Relaxed surfaces of LaNdCo3 (Cmc21)

Miller indices refer to the conventional cell with roughly a = 4.9 Å, b = 10.2 Å, c = 7.8 Å. A slab's termination, or an adsorbate's site, needn't be the most stable one. Unless it was free, the lattice is the bulk crystal's, which may come from another functional.

A (010) slab (24 Co, 8 La and 8 Nd atoms), relaxed in r2SCAN:
40
Lattice="4.8276 0 0 0 7.9061 0 0 0 34.3708" pbc="T T F"
Nd 0 0.397 7.813
La 2.414 3.591 7.774
Co 1.203 5.918 8.984
Co 3.625 5.918 8.984
Co 2.414 0.001 9.478
Co 0 3.951 9.555
Co 1.213 1.977 10.004
Co 3.614 1.977 10.004
Nd 2.414 4.596 11.148
La 0 7.25 11.15
Nd 2.414 0.735 12.993
La 0 3.235 12.981
Co 1.217 5.927 13.889
Co 3.611 5.927 13.889
Co 0 0.003 14.575
Co 2.414 3.946 14.624
Co 1.198 1.974 15.336
Co 3.629 1.974 15.336
Nd 0 4.673 16.227
La 2.414 7.196 16.245
Nd 0 0.719 18.145
La 2.414 3.243 18.127
Co 1.198 5.926 19.036
Co 3.629 5.926 19.036
Co 2.414 7.899 19.748
Co 0 3.956 19.797
Co 1.217 1.974 20.482
Co 3.611 1.974 20.482
Nd 2.414 4.687 21.379
La 0 7.188 21.391
Nd 2.414 0.642 23.224
La 0 3.296 23.222
Co 1.213 5.929 24.368
Co 3.614 5.929 24.368
Co 0 7.903 24.817
Co 2.414 3.954 24.894
Co 1.203 1.965 25.388
Co 3.625 1.965 25.388
Nd 0 4.349 26.559
La 2.414 7.544 26.598
